Computed properties of ZnHfSb (P4/nmm)

ZnHfSb was modelled from MgHfBi (P4/nmm; itself a constructed crystal) by replacing Mg by Zn, then replacing Bi by Sb.

We optimised the atoms and lattice with plane-wave r2SCAN, keeping the symmetry. For comparison we relaxed it with the hybrid HSE06, PBEsol and the machine-learned potential PET-OMat-S.

Computing times, on virtual CPUs of a shared Intel Xeon server
Method | k-points | One run
r2SCAN | 9×9×6 | 3.5 min on 1 CPU
PBEsol | 9×9×6 | 2 min on 1 CPU
r2SCAN+SOC | 9×9×6 | 3 min on 4 CPUs
HSE06 | 7×7×5 | 1.9 min on 8 CPUs
PET-OMat-S | n/a | under 1 s on 1 CPU
One run is the wall time to compute the 6-atom cell from scratch, at fixed geometry with those k-points, plus any analysis of its bands, orbitals and charges, which differs between methods.

HSE06 tends to make a metal's bands too wide and its moments too large, so a GGA is often nearer to measurement. The density of states is a broadened average over interpolated bands, and can be 20% or more from the value at the Fermi level itself.

The crystal is tetragonal (P4/nmm). Its primitive cell in fractional coordinates:
a, b, c = 4.303, 4.303, 6.817 Å; α, β, γ = 90°, 90°, 90°
Zn 0.5 0 0.2942
Zn 0 0.5 0.7058
Hf 0 0 0
Hf 0.5 0.5 0
Sb 0.5 0 0.6918
Sb 0 0.5 0.3082

Property | Method and value
Formation energy (eV/atom) | r2SCAN gives −0.376, HSE06 gives −0.393, PBEsol gives −0.354, PET-OMat-S gives −0.297
Volume per atom (Å³) | r2SCAN gives 21.04, HSE06 gives 21.22, PBEsol gives 20.46, PET-OMat-S gives 21.48
Bulk modulus (GPa) | HSE06 gives 86, PBEsol gives 90, PET-OMat-S gives 78
Density of states at E_F (states/eV per atom) | r2SCAN gives 0.37, HSE06 gives 0.35, PBEsol gives 0.37
Shear modulus (GPa) | PBEsol gives 48, PET-OMat-S gives 35
Debye temperature from elasticity (K) | PBEsol gives 266, PET-OMat-S gives 230
Highest phonon at Γ (cm⁻¹) | r2SCAN gives 190, HSE06 gives 192, PBEsol gives 191, PET-OMat-S gives 183

It has no band gap in r2SCAN, and the states at the Fermi level are mainly Hf d. It has none in HSE06 either.

At 0 K, r2SCAN finds no imaginary vibration at the zone centre.